Relaxed point defects in Ba3Zn5In2O11 (F-43m)

Each is one defect in a periodic cell, named by the atoms that it adds and removes. Nearby atoms may have rearranged, and its site needn't be the most stable one. Unless it was free, the lattice is the bulk crystal's, which may come from another functional.

One O vacancy (Ba12In8O43Zn20, charge +2), loosely relaxed in r2SCAN:
83
Lattice="-6.6784 -6.6784 0 6.6784 -6.6784 0 0 0 13.3569" pbc="T T T"
O 0.032 -13.317 0.031
O -2.211 -8.886 0.013
O 2.221 -4.459 0.014
Zn -3.079 -3.087 0.826
Zn 1.117 -7.77 1.104
Zn -1.087 -5.568 1.104
O -2.255 -6.705 2.147
O -2.092 -2.098 2.122
In -2.224 -8.897 2.176
O -0.031 -8.917 2.157
O 2.234 -6.649 2.188
O 0.032 -4.453 2.192
In 2.212 -4.469 2.178
O 4.422 -4.442 2.233
O 2.233 -2.26 2.24
Ba -0.075 -0.09 2.745
Zn 3.333 -7.754 3.339
Zn -1.073 -3.351 3.341
Zn 0.808 -9.765 3.589
Zn -3.088 -5.872 3.59
Ba 0.127 -6.554 3.972
O -0.028 -11.22 4.384
O -2.249 -8.93 4.385
O -4.536 -6.715 4.393
O 2.222 -4.465 4.41
O 4.451 -6.664 4.476
In 4.45 -4.494 4.47
O 0.019 -2.238 4.481
In 2.188 -2.238 4.477
O 2.113 -8.781 4.575
O -2.102 -4.569 4.577
Zn -5.578 -5.581 5.573
Zn -3.35 -3.35 5.628
Zn -1.122 -1.128 5.583
O -2.198 -11.139 6.63
O -4.457 -8.887 6.635
O 0.005 -6.683 6.676
Ba 2.755 -6.685 6.729
O -4.484 -4.483 6.704
Ba -0.011 -3.934 6.733
O -2.224 -2.224 6.719
O -0.005 -0.011 6.67
Ba -0.016 -9.416 6.801
Ba -2.73 -6.699 6.798
Zn 5.565 -5.582 7.783
Zn 3.33 -3.358 7.763
Zn 1.101 -1.12 7.784
O -2.116 -8.8 8.779
O 2.119 -4.563 8.807
O 0.023 -11.158 8.899
O 2.241 -8.932 8.909
In 4.47 -8.883 8.892
O -4.474 -6.66 8.897
O 4.467 -6.716 8.899
In -4.483 -4.486 8.885
O -2.251 -4.434 8.905
O -0.038 -2.214 8.9
Ba 0.028 -6.654 9.428
Zn -1.1 -10.019 10.01
Zn -3.333 -7.782 10.008
Zn 3.344 -5.592 10.019
Zn 1.092 -3.336 10.017
Ba 0 -0.004 10.595
O 0.033 -8.885 11.122
In 2.198 -8.887 11.126
O -2.198 -6.649 11.118
In -2.197 -4.482 11.121
O -4.422 -4.432 11.099
O -2.262 -2.264 11.148
O 2.229 -6.719 11.162
O -0.031 -4.452 11.161
O -2.105 -11.245 11.254
O -4.563 -8.782 11.251
Zn -3.335 -10.012 12.236
Zn -1.096 -7.779 12.228
Zn 1.109 -5.574 12.24
Ba -3.93 -6.721 13.25
Ba -0.051 -10.603 13.258
O 2.148 -8.961 13.337
Ba 3.955 -6.579 13.31
O -2.264 -4.527 13.33
Ba 0.108 -2.721 13.313
O 0.002 -6.682 13.353

One O vacancy (Ba12In8O43Zn20, charge +1, atomic moments summing to 0.5 μB), loosely relaxed in r2SCAN:
83
Lattice="-6.6784 -6.6784 0 6.6784 -6.6784 0 0 0 13.3569" pbc="T T T"
O -2.213 -8.892 0.02
O -6.661 -6.66 0.014
O -0.001 -6.688 0.011
O 2.21 -4.469 0.023
Zn 1.109 -7.806 1.107
Zn -1.118 -5.578 1.106
Zn -3.266 -3.275 1.092
O -2.089 -2.092 2.125
In -2.22 -8.898 2.189
O -0.026 -8.936 2.193
O -2.257 -6.705 2.191
O 2.21 -6.66 2.201
O 0.022 -4.472 2.203
In 2.201 -4.481 2.192
O 4.42 -4.445 2.234
O 2.233 -2.261 2.235
Ba -0.047 -0.052 2.749
Zn 3.336 -7.75 3.345
Zn -1.07 -3.345 3.345
Zn 1.069 -9.937 3.406
Zn -3.257 -5.611 3.406
Ba 0.023 -6.658 3.941
O -0.005 -11.165 4.4
O -2.244 -8.927 4.403
O -4.485 -6.686 4.4
O 2.245 -4.437 4.416
O 4.469 -6.649 4.471
In 4.476 -4.478 4.463
O 0.034 -2.215 4.472
In 2.205 -2.206 4.463
O 2.117 -8.771 4.585
O -2.09 -4.565 4.585
Zn -5.564 -5.566 5.559
Zn -3.332 -3.335 5.606
Zn -1.106 -1.111 5.581
O -2.196 -11.133 6.632
O -4.451 -8.882 6.632
Ba -0.008 -9.416 6.719
O -6.666 -6.672 6.669
Ba -2.731 -6.687 6.716
O 0.002 -6.683 6.668
Ba 2.748 -6.668 6.694
O -4.466 -4.466 6.703
Ba 0.01 -3.938 6.695
O -2.209 -2.211 6.717
Zn 5.572 -5.571 7.782
Zn 3.342 -3.343 7.769
Zn 1.113 -1.113 7.782
O -2.111 -8.792 8.789
O 2.122 -4.56 8.804
O 0.033 -11.147 8.889
O 2.25 -8.927 8.923
O 4.47 -6.709 8.891
O -4.464 -6.649 8.888
In -4.473 -4.476 8.882
O -2.246 -4.427 8.921
In -2.201 -2.201 8.889
O -0.029 -2.212 8.891
Ba 0.009 -6.67 9.417
Zn -1.089 -10.017 10.008
Zn -3.334 -7.77 10.009
Zn 3.342 -5.595 10.022
Zn 1.087 -3.339 10.021
Ba -0.003 -0.008 10.591
O 0.036 -8.889 11.137
O -2.205 -6.647 11.137
In -2.212 -4.478 11.148
O -4.436 -4.44 11.103
O -2.253 -2.257 11.126
O -2.105 -11.243 11.248
In 2.205 -8.895 11.151
O -4.563 -8.785 11.248
O 2.221 -6.723 11.159
O -0.039 -4.461 11.16
Zn -1.099 -7.782 12.238
Zn 1.104 -5.58 12.246
Zn 3.333 -3.346 12.249
Ba -0.055 -10.605 13.291
Ba -3.926 -6.732 13.288
Ba 3.93 -6.659 13.333
O -2.272 -4.493 13.35
Ba 0.023 -2.748 13.334
O 2.191 -8.962 13.352

One Ba vacancy (Ba11In8O44Zn20, charge -2), loosely relaxed in r2SCAN:
83
Lattice="-6.6784 -6.6784 0 6.6784 -6.6784 0 0 0 13.3569" pbc="T T T"
O -2.087 -9.088 0.047
O 2.208 -4.48 0.031
Ba 0.121 -2.675 0.008
Zn 1.058 -7.795 1.091
Zn -1.273 -5.59 1.051
Zn -3.326 -3.34 1.095
In -2.26 -8.867 2.15
O 2.156 -11.147 2.208
O -0.049 -8.902 2.228
O 4.567 -8.776 2.155
O 2.177 -6.673 2.223
O -0.003 -4.506 2.194
In 2.169 -4.508 2.226
O -2.142 -6.737 2.316
O 4.381 -4.444 2.285
O 2.214 -2.319 2.318
Ba -6.546 -6.701 2.644
Zn 3.346 -7.756 3.342
Zn -3.335 -5.598 3.311
Zn -1.084 -3.352 3.324
Zn 1.094 -9.969 3.375
Ba -0.023 -6.683 3.915
O -0.023 -11.145 4.467
O -2.252 -8.951 4.452
O -4.444 -6.727 4.477
O 4.488 -6.646 4.463
O 2.222 -4.482 4.488
In 4.48 -4.487 4.463
O 0.044 -2.228 4.469
In 2.217 -2.239 4.498
O 2.106 -8.743 4.617
O -2.112 -4.556 4.588
Zn 3.347 -9.999 5.576
Zn -5.561 -5.576 5.551
Zn -1.087 -1.105 5.552
O 4.479 -4.483 6.647
O 2.211 -11.135 6.692
Ba -0.014 -9.418 6.681
O -6.66 -6.68 6.678
Ba -2.741 -6.681 6.675
O -0.026 -6.679 6.678
Ba 2.741 -6.681 6.676
Ba -0.015 -3.941 6.671
O -2.199 -2.199 6.707
O 2.211 -2.227 6.662
Zn -1.09 -12.257 7.803
Zn -5.561 -7.786 7.803
Zn 3.346 -3.363 7.779
O 2.105 -4.619 8.736
O -2.111 -8.806 8.765
O 0.044 -11.134 8.885
In 2.217 -11.121 8.856
O 2.221 -8.879 8.865
In 4.479 -8.874 8.891
O 4.485 -6.715 8.891
O -4.443 -6.634 8.876
O -2.251 -4.411 8.903
O -0.025 -2.216 8.887
Ba -0.021 -6.679 9.441
Zn -1.083 -10.009 10.03
Zn -3.333 -7.763 10.042
Zn 3.345 -5.604 10.013
Zn 1.093 -3.391 9.976
Ba -6.546 -6.662 10.71
O 2.214 -11.043 11.035
O -2.142 -6.624 11.038
In 2.169 -8.854 11.127
O 4.38 -8.917 11.068
O 2.178 -6.688 11.132
O -0.049 -4.458 11.124
O 2.157 -2.215 11.143
O -0.002 -8.854 11.159
O 4.568 -4.585 11.2
In -2.261 -4.494 11.205
Zn -3.325 -10.021 12.26
Zn -1.271 -7.771 12.303
Zn 1.058 -5.564 12.26
Ba 0.122 -10.684 13.346
O 2.208 -8.88 13.322
O -2.087 -4.271 13.307
O -0.058 -6.679 13.355
Ba 3.901 -6.682 13.355
O 6.478 -6.68 13.355

One Zn vacancy (Ba12In8O44Zn19, charge -2), loosely relaxed in r2SCAN:
83
Lattice="-6.6784 -6.6784 0 6.6784 -6.6784 0 0 0 13.3569" pbc="T T T"
O -2.236 -8.893 0.004
Ba -3.939 -6.713 0.006
Ba 3.929 -6.707 0.05
O 2.214 -4.468 0.033
Ba 0.001 -2.749 0.048
Ba 0.032 -10.607 0.168
Zn 1.107 -7.835 1.125
Zn -1.109 -5.598 1.12
Zn -3.392 -3.425 1.117
O -4.551 -4.85 1.809
O -0.098 -8.867 2.146
O 4.466 -8.85 2.146
In -2.187 -8.887 2.197
O -2.215 -6.711 2.227
O 2.22 -6.666 2.207
O 0.028 -4.479 2.229
In 2.195 -4.498 2.222
O 4.408 -4.452 2.229
O 2.264 -2.27 2.237
Ba 0.026 -13.182 2.774
Zn -3.405 -5.533 3.27
Zn -1.112 -3.34 3.339
Zn 3.272 -7.825 3.408
Ba 0.024 -6.852 3.898
O -2.269 -8.905 4.449
O 2.264 -4.41 4.44
O 0.029 -2.2 4.449
O -0.098 -11.17 4.531
In -2.188 -11.149 4.482
In -4.482 -8.86 4.455
O -4.46 -6.692 4.471
O 4.463 -6.646 4.45
O -2.213 -4.508 4.533
O 2.126 -8.507 4.869
Zn 1.107 -12.201 5.552
Zn 3.287 -9.932 5.561
Zn 5.57 -7.759 5.557
Ba 0.03 -9.436 6.511
O -4.465 -8.89 6.644
Ba -2.75 -6.651 6.626
Ba 0.001 -3.934 6.631
O -6.654 -6.681 6.688
O -0.046 -6.646 6.7
Ba 2.742 -6.643 6.673
O -4.436 -4.462 6.72
O 4.442 -4.465 6.674
O -2.147 -2.232 6.728
Zn -1.085 -12.227 7.773
Zn -3.333 -9.999 7.785
Zn -5.552 -7.784 7.794
O -2.119 -8.788 8.817
O 2.114 -4.564 8.798
O 0.052 -11.13 8.887
In 2.215 -11.137 8.873
O 2.272 -8.911 8.934
O 4.501 -6.701 8.9
O -4.455 -6.635 8.897
O -2.233 -4.424 8.932
In -2.183 -2.194 8.88
O -0.014 -2.206 8.901
Ba -0.008 -6.703 9.415
Zn -1.075 -10.018 10.018
Zn -3.336 -7.759 10.025
Zn 3.343 -5.598 10.01
Zn 1.099 -3.34 10.017
Ba -0.009 -13.331 10.619
O 0.052 -8.906 11.149
O -2.177 -6.656 11.135
O 2.223 -6.723 11.137
O -0.014 -4.474 11.134
O -4.407 -4.447 11.1
O -2.231 -2.253 11.102
In 2.216 -8.9 11.162
O 4.559 -4.569 11.219
In -2.184 -4.484 11.156
O 2.114 -2.115 11.236
Zn 1.127 -5.573 12.24
Zn 3.346 -3.358 12.25
Zn -1.084 -7.808 12.262
O 2.243 -8.895 13.315
O 0.025 -6.676 13.347
O 6.631 -6.719 13.331
O -2.147 -4.446 13.306

One Zn vacancy (Ba12In8O44Zn19, charge -1, atomic moments summing to 0.9 μB), relaxed in r2SCAN:
83
Lattice="-6.6784 -6.6784 0 6.6784 -6.6784 0 0 0 13.3569" pbc="T T T"
O -2.218 -8.908 0.018
O 0.029 -6.712 0.023
Ba 3.923 -6.708 0.038
O 2.209 -4.479 0.032
Ba 0 -2.763 0.025
Ba 0.037 -10.634 0.108
Zn -1.11 -5.597 1.117
Zn -3.386 -3.427 1.12
Zn 1.117 -7.847 1.152
O -4.54 -4.852 1.824
O 4.474 -8.841 2.145
In -2.228 -8.893 2.199
O -0.102 -8.877 2.173
O -2.19 -6.727 2.235
O 2.215 -6.669 2.22
O 0.023 -4.483 2.23
In 2.184 -4.496 2.215
O 4.399 -4.443 2.24
O 2.237 -2.26 2.237
Ba 0.029 -13.234 2.744
Zn -3.391 -5.54 3.268
Zn -1.112 -3.341 3.339
Zn 3.289 -7.817 3.408
Ba 0.026 -6.8 3.929
O -2.28 -8.912 4.439
O 4.489 -6.629 4.442
O 2.236 -4.419 4.441
O 0.022 -2.196 4.447
O -0.104 -11.159 4.507
O -4.467 -6.687 4.457
O -2.204 -4.518 4.535
In 4.448 -4.461 4.476
In 2.183 -2.182 4.461
O 2.141 -8.507 4.852
Zn 1.116 -12.189 5.529
Zn 3.293 -9.932 5.558
Zn 5.568 -7.761 5.56
Ba 0.037 -9.404 6.575
O -4.47 -8.879 6.645
Ba -2.757 -6.649 6.638
O 0.025 -13.324 6.656
O -2.218 -11.128 6.659
Ba 2.749 -6.65 6.692
O -0.041 -6.639 6.698
O -4.448 -4.454 6.704
Ba 0.001 -3.917 6.652
O -2.148 -2.226 6.724
Zn -1.092 -12.222 7.78
Zn -3.333 -9.992 7.78
Zn -5.564 -7.765 7.785
O -2.11 -8.785 8.807
O 2.125 -4.56 8.796
O 0.051 -11.126 8.882
In 2.215 -11.139 8.871
O 2.269 -8.915 8.932
O 4.501 -6.7 8.896
O -4.454 -6.635 8.889
O -2.233 -4.428 8.929
In -2.186 -2.197 8.881
O -0.011 -2.198 8.896
Ba 0.002 -6.703 9.421
Zn -1.078 -10.018 10.018
Zn -3.334 -7.762 10.019
Zn 3.344 -5.597 10.016
Zn 1.102 -3.34 10.017
Ba 0.002 -13.335 10.616
O -2.175 -6.658 11.138
O 2.225 -6.725 11.146
O -0.009 -4.484 11.137
O -4.408 -4.445 11.101
O -2.233 -2.253 11.104
O 0.052 -8.911 11.154
In 2.216 -8.9 11.164
O -4.556 -8.798 11.238
O 4.568 -4.573 11.228
In -2.185 -4.483 11.153
Zn 1.115 -5.592 12.25
Zn -1.09 -7.813 12.256
Zn 3.346 -3.364 12.254
O 2.231 -8.903 13.332
Ba -3.928 -6.705 13.342
O -2.147 -4.453 13.309
O -0.04 -0.043 13.336

One In vacancy (Ba12In7O44Zn20, charge -3), loosely relaxed in r2SCAN:
83
Lattice="-6.6784 -6.6784 0 6.6784 -6.6784 0 0 0 13.3569" pbc="T T T"
O -2.224 -8.899 0.027
O -0.018 -6.694 0.01
O 6.67 -6.685 0.006
O 2.18 -4.494 0.069
Zn 3.348 -10.006 1.002
Zn 1.113 -7.782 1.118
Zn -1.105 -5.563 1.118
O -4.536 -4.536 2.087
O -2.099 -2.098 2.07
In -2.224 -8.901 2.163
O -0.041 -8.903 2.189
O -2.224 -6.718 2.191
O 2.193 -6.635 2.218
O 0.041 -4.485 2.221
In 2.194 -4.483 2.229
O 4.422 -4.446 2.223
O 2.23 -2.253 2.223
Ba 6.673 -6.682 2.716
Zn 1.092 -10.009 3.337
Zn 3.356 -7.74 3.298
Zn -3.331 -5.586 3.339
Zn -1.066 -3.322 3.3
Ba -0.092 -6.78 4.015
O -2.247 -8.922 4.341
O -0.038 -11.173 4.387
O -4.495 -6.715 4.388
O 4.484 -6.636 4.436
O 2.271 -4.407 4.425
O 0.041 -2.194 4.435
In -2.171 -11.115 4.484
In -4.439 -8.848 4.484
O 2.123 -8.746 4.49
O -2.072 -4.552 4.495
Zn 1.121 -12.234 5.523
Zn 3.365 -9.983 5.469
Zn -1.094 -1.093 5.557
O 2.252 -11.101 6.516
O 4.442 -4.481 6.622
O 2.199 -2.238 6.622
O -6.662 -6.662 6.654
Ba 2.75 -6.663 6.702
O 0.04 -6.615 6.697
Ba 0.023 -3.912 6.699
O -2.213 -2.212 6.658
Ba 0.353 -9.487 7.078
Ba -2.829 -6.328 7.075
Zn -3.305 -9.984 7.751
Zn 5.556 -5.57 7.78
Zn 1.109 -1.125 7.779
O -2.129 -8.806 8.838
O 2.138 -4.54 8.827
In -2.278 -2.278 8.845
O -0.135 -11.133 8.947
O 2.201 -8.591 8.878
O -4.458 -6.813 8.948
O 4.481 -6.741 8.877
O -1.91 -4.48 8.875
O -0.062 -2.199 8.876
Ba 0.04 -6.647 9.437
Zn 3.342 -5.668 10.014
Zn 1.01 -3.336 10.014
Zn -1.209 -10.054 10.078
Zn -3.376 -7.886 10.077
Ba -6.433 -6.433 10.5
In 2.131 -9.005 11.04
O 4.314 -9.041 11.045
In -2.33 -4.545 11.038
O -0.017 -8.927 11.157
O -2.25 -6.692 11.155
O 2.196 -6.735 11.179
O -0.059 -4.482 11.178
O 4.499 -4.613 11.324
O 2.06 -2.174 11.323
O -4.505 -4.505 11.51
Zn -1.117 -7.793 12.252
Zn 1.094 -5.582 12.254
Zn 3.304 -3.367 12.314
O 2.218 -8.836 13.307
Ba 3.923 -6.692 13.287
Ba -3.946 -6.628 13.349
O -2.158 -4.458 13.306
Ba -0.017 -2.754 13.286
Ba 0.047 -10.623 13.35

One In vacancy (Ba12In7O44Zn20, charge -2, atomic moments summing to 0.9 μB), relaxed in r2SCAN:
83
Lattice="-6.6784 -6.6784 0 6.6784 -6.6784 0 0 0 13.3569" pbc="T T T"
Ba 0.045 -10.621 0.002
O -2.219 -8.895 0.02
O -0.012 -6.69 0.013
Ba -3.945 -6.631 0.002
O 2.184 -4.489 0.066
Zn 3.348 -10.007 1.029
Zn 1.118 -7.786 1.117
Zn -1.11 -5.56 1.115
O 4.576 -8.779 2.089
O -4.542 -4.541 2.095
In -2.223 -8.899 2.162
O -0.038 -8.907 2.189
O -2.229 -6.715 2.19
O 2.192 -6.641 2.227
O 0.034 -4.484 2.224
In 2.189 -4.485 2.233
O 4.42 -4.445 2.224
O 2.231 -2.254 2.225
Ba -0.002 0 2.722
Zn 1.093 -10.009 3.341
Zn 3.352 -7.744 3.315
Zn -3.331 -5.585 3.343
Zn -1.069 -3.327 3.316
Ba -0.096 -6.777 3.992
O -2.243 -8.921 4.345
O -0.032 -11.164 4.41
O -4.49 -6.708 4.412
O 4.482 -6.63 4.444
O 2.275 -4.402 4.442
O 0.047 -2.195 4.444
In -2.167 -11.112 4.477
In -4.435 -8.842 4.477
O 2.121 -8.755 4.514
O -2.08 -4.555 4.518
Zn 1.121 -12.23 5.538
Zn 3.36 -9.991 5.491
Zn 5.578 -7.777 5.549
O 2.244 -11.104 6.549
O -4.465 -8.888 6.632
O 4.466 -4.466 6.632
O 4.466 -8.888 6.664
O -6.67 -6.669 6.659
Ba 2.744 -6.654 6.676
O 0.036 -6.63 6.685
Ba 0.028 -3.921 6.678
Ba 0.317 -9.477 7.013
Ba -2.81 -6.353 7.014
Zn -3.312 -9.989 7.745
Zn 5.549 -5.584 7.773
Zn 1.097 -1.125 7.774
O -2.138 -8.815 8.844
O 2.14 -4.537 8.816
In -2.28 -2.288 8.832
O -0.155 -11.14 8.943
O 2.202 -8.588 8.865
O -4.457 -6.828 8.943
O 4.48 -6.738 8.882
O -1.905 -4.483 8.864
O -0.056 -2.193 8.881
Ba 0.041 -6.635 9.423
Zn 3.336 -5.656 10.016
Zn 1.019 -3.342 10.015
Zn -1.202 -10.043 10.086
Zn -3.364 -7.88 10.085
Ba -6.472 -6.474 10.53
In 2.138 -8.993 11.05
In -2.316 -4.542 11.042
O -2.363 -2.364 11.021
O -0.011 -8.922 11.145
O -2.241 -6.691 11.144
O 2.2 -6.735 11.172
O -0.056 -4.479 11.175
O 4.506 -4.604 11.304
O 2.069 -2.166 11.302
O -4.505 -4.508 11.473
Zn -1.106 -7.786 12.252
Zn 1.098 -5.581 12.254
Zn 3.308 -3.362 12.316
O 2.222 -8.848 13.304
Ba 3.92 -6.69 13.306
O 6.668 -6.686 13.348
O -2.173 -4.457 13.302
Ba -0.017 -2.758 13.304

One interstitial O atom (Ba12In8O45Zn20, charge -2), loosely relaxed in r2SCAN:
85
Lattice="-6.6784 -6.6784 0 6.6784 -6.6784 0 0 0 13.3569" pbc="T T T"
Ba 0.054 -10.602 0.036
O -2.184 -8.869 0.043
O 0.03 -6.656 0.006
Ba 3.995 -6.658 0.002
Ba -3.917 -6.629 0.035
O 2.241 -4.44 0.042
Ba 0.019 -2.685 0.027
Zn 1.148 -7.768 1.121
Zn -1.081 -5.542 1.124
Zn -3.309 -3.315 1.219
O 4.888 -8.449 1.78
O -4.773 -4.775 1.883
O -2.227 -11.074 2.249
O -4.395 -8.905 2.246
O 0.019 -8.881 2.231
In -2.164 -8.844 2.216
O -2.199 -6.664 2.23
O 2.262 -6.643 2.228
In 2.22 -4.459 2.211
O 0.038 -4.419 2.227
Ba -6.637 -6.637 2.707
O 3.427 -9.908 3.34
Zn 3.444 -7.841 3.257
Zn -1.173 -3.329 3.342
Zn 1.232 -9.968 3.375
Zn -3.293 -5.446 3.362
Ba 0.035 -6.66 3.976
O -2.233 -8.912 4.434
O 2.279 -4.398 4.425
O 0.027 -2.21 4.445
In -2.169 -11.145 4.468
O 0.006 -11.11 4.455
In -4.467 -8.845 4.463
O -4.427 -6.666 4.453
O 4.465 -6.65 4.45
O -1.846 -4.837 4.836
O 1.814 -8.552 4.884
Zn 3.329 -9.969 5.46
Zn 1.137 -12.216 5.561
Zn -1.091 -1.091 5.554
O -2.201 -11.127 6.639
O -4.447 -8.875 6.634
Ba 2.742 -6.68 6.644
Ba -0.002 -3.941 6.647
Ba 0.017 -9.388 6.672
O -6.657 -6.657 6.673
Ba -2.701 -6.643 6.653
O -4.421 -4.433 6.693
O -2.206 -2.21 6.681
O 0.023 -6.655 6.806
Zn -1.095 -12.219 7.778
Zn -3.323 -9.997 7.768
Zn -5.538 -7.772 7.776
O -2.106 -8.784 8.817
O 2.143 -4.53 8.814
O 0.06 -11.133 8.895
O 2.274 -8.905 8.938
In 4.495 -8.861 8.862
O 4.492 -6.692 8.888
O -4.448 -6.619 8.891
In -4.443 -4.447 8.864
O -2.223 -4.402 8.943
O -0.013 -2.183 8.887
Ba 0.023 -6.647 9.442
Zn -1.062 -10 10.022
Zn -3.316 -7.737 10.02
Zn 3.365 -5.568 10.014
Zn 1.11 -3.307 10.017
Ba -6.646 -6.651 10.595
O 0.06 -8.864 11.146
O 4.451 -8.898 11.097
O 2.228 -6.686 11.141
O -4.401 -4.4 11.098
O -0.011 -4.44 11.147
O -2.102 -11.212 11.23
In 2.231 -8.859 11.172
O -4.531 -8.774 11.23
O -2.184 -6.616 11.15
In -2.182 -4.441 11.177
Zn -3.314 -9.989 12.27
Zn -1.088 -7.77 12.257
Zn 1.14 -5.534 12.257
O -6.623 -6.625 13.232
O 2.261 -8.883 13.349
O -2.198 -4.421 13.354

One interstitial O atom (Ba12In8O45Zn20, charge -1, atomic moments summing to 0.9 μB), relaxed in r2SCAN:
85
Lattice="-6.6784 -6.6784 0 6.6784 -6.6784 0 0 0 13.3569" pbc="T T T"
Ba 0.052 -10.59 0.035
O -2.192 -8.875 0.044
O 0.025 -6.66 0.008
Ba -3.913 -6.631 0.038
O 2.238 -4.449 0.04
Zn 1.145 -7.768 1.122
Zn -1.086 -5.541 1.117
Zn -3.288 -3.292 1.119
O -1.652 -1.682 1.585
O 1.984 -11.371 2.061
In -2.177 -8.856 2.22
O 0.004 -8.873 2.232
O -2.197 -6.674 2.23
O 2.231 -6.631 2.24
O 0.05 -4.452 2.232
In 2.219 -4.459 2.224
O -2.233 -11.078 2.262
O -4.399 -8.911 2.259
Ba 0.034 -13.313 2.729
O 3.788 -9.551 2.999
Zn 1.164 -10.009 3.352
Zn -3.33 -5.512 3.353
Zn -1.055 -3.393 3.41
Zn 3.254 -7.734 3.456
Ba -0.019 -6.686 3.976
O -2.228 -8.901 4.448
O 2.266 -4.406 4.447
In -2.185 -11.133 4.486
O -0.018 -11.113 4.487
In -4.46 -8.857 4.481
O -4.44 -6.693 4.484
O 4.461 -6.628 4.487
O 0.045 -2.211 4.479
O 1.931 -8.701 4.774
O -2.021 -4.739 4.759
Zn -3.325 -3.331 5.517
Zn 1.128 -12.226 5.572
Zn 5.581 -7.772 5.565
O -2.204 -11.127 6.658
Ba 0.025 -9.401 6.679
O -4.451 -8.881 6.654
O -6.664 -6.665 6.682
Ba 2.741 -6.68 6.699
Ba -2.727 -6.649 6.68
O -4.445 -4.444 6.714
Ba -0.001 -3.934 6.687
O -2.207 -2.208 6.696
O 0.013 -6.658 6.751
Zn -1.091 -12.225 7.786
Zn -3.322 -9.997 7.782
Zn -5.547 -7.773 7.788
O -2.103 -8.78 8.815
O 2.132 -4.55 8.796
O 0.052 -11.131 8.9
In 2.226 -11.13 8.874
O 2.262 -8.904 8.931
O 4.486 -6.696 8.891
O -4.455 -6.627 8.901
O -2.227 -4.417 8.934
In -2.189 -2.191 8.871
O -0.016 -2.2 8.891
Ba 0.007 -6.668 9.441
Zn -1.07 -10.004 10.024
Zn -3.327 -7.749 10.025
Zn 3.359 -5.57 10.014
Zn 1.11 -3.327 10.014
Ba -6.651 -6.652 10.596
O 2.219 -6.695 11.128
O -0.013 -4.468 11.13
O -4.409 -4.409 11.103
O -2.228 -2.232 11.092
O -2.103 -11.222 11.233
O 0.053 -8.877 11.153
In 2.229 -8.866 11.163
O -4.539 -8.789 11.233
O -2.199 -6.629 11.156
In -2.188 -4.453 11.166
Zn -3.311 -9.998 12.265
Zn -1.091 -7.773 12.259
Zn 1.136 -5.552 12.251
O 0.078 -13.277 13.254
O 2.244 -8.876 13.335
Ba 3.98 -6.614 13.326
O -2.199 -4.441 13.337
Ba 0.078 -2.705 13.314

One interstitial Ba atom (Ba13In8O44Zn20, charge +2), loosely relaxed in r2SCAN:
85
Lattice="-6.6784 -6.6784 0 6.6784 -6.6784 0 0 0 13.3569" pbc="T T T"
O 2.186 -8.866 0.041
O -0.046 -6.644 0
O -2.242 -8.92 0.053
O -6.58 -6.729 0.102
Ba -3.92 -6.699 0.119
O 2.207 -4.45 0.065
Ba -0.069 -2.74 0.127
Ba 0.009 -10.65 0.225
Ba 3.964 -6.661 0.284
Zn 3.295 -10.014 1.133
Zn 1.05 -7.74 1.122
Zn -1.138 -5.549 1.126
O 2.077 -11.233 2.143
O 4.523 -8.774 2.107
In -2.217 -8.869 2.23
O -2.232 -6.713 2.241
In 2.167 -4.454 2.231
O 0 -4.437 2.22
O -2.239 -11.076 2.251
O -4.403 -8.9 2.26
O -0.074 -8.85 2.272
O 2.16 -6.621 2.258
Ba -6.634 -6.669 2.807
Zn 3.303 -7.773 3.345
Zn -3.361 -5.561 3.344
Zn -1.147 -3.318 3.329
Zn 1.089 -9.978 3.366
Ba -0.033 -6.657 3.92
O 4.463 -6.645 4.421
In 4.511 -4.514 4.436
O 2.274 -4.395 4.416
O -0.021 -2.159 4.391
In 2.11 -2.164 4.433
O -0.02 -11.117 4.476
O -4.451 -6.689 4.483
O -2.159 -4.516 4.544
O 2.089 -8.754 4.573
O -2.293 -8.933 4.677
Zn 3.328 -9.96 5.548
Zn 1.133 -12.207 5.572
Zn 5.532 -7.781 5.557
O 0.009 -6.686 6.533
Ba 2.663 -6.58 6.542
O -2.17 -11.174 6.639
Zn -2.762 -9.343 6.633
O -6.625 -6.719 6.613
Ba -2.67 -6.377 6.644
Ba -0.035 -3.906 6.605
O 2.075 -2.292 6.598
O 2.222 -11.078 6.725
Ba 0.199 -9.358 6.706
O 4.397 -8.833 6.7
Zn 5.654 -5.671 7.73
Zn -5.511 -7.781 7.778
O -2.05 -8.49 8.311
O 1.261 -4.749 8.616
In 4.406 -8.812 8.832
O -4.423 -6.588 8.842
O 4.313 -6.612 8.775
O 0.04 -11.247 8.913
In 2.22 -11.119 8.892
O -0.128 -2.009 8.911
O 2.184 -8.924 9.009
O -2.266 -4.317 9.04
Ba 3.464 -4.052 9.127
Ba 0.013 -6.801 9.376
Zn -3.198 -7.728 9.812
Zn 0.647 -3.433 9.917
Zn -0.569 -10.427 10.452
Zn 3.916 -6.551 10.646
Ba -6.339 -6.835 10.731
O 2.324 -2.366 10.9
O 2.227 -11.081 11.137
O 4.405 -8.476 11.114
O -2.252 -6.705 11.138
O 2.114 -6.696 11.184
In -2.262 -4.57 11.204
O 0.038 -8.932 11.306
In 2.196 -8.871 11.267
O 4.757 -4.845 11.435
O -0.171 -4.33 11.366
Zn -1.154 -7.79 12.297
Zn 1.083 -5.514 12.26
Zn 3.341 -3.376 12.308
O -2.299 -4.476 13.347
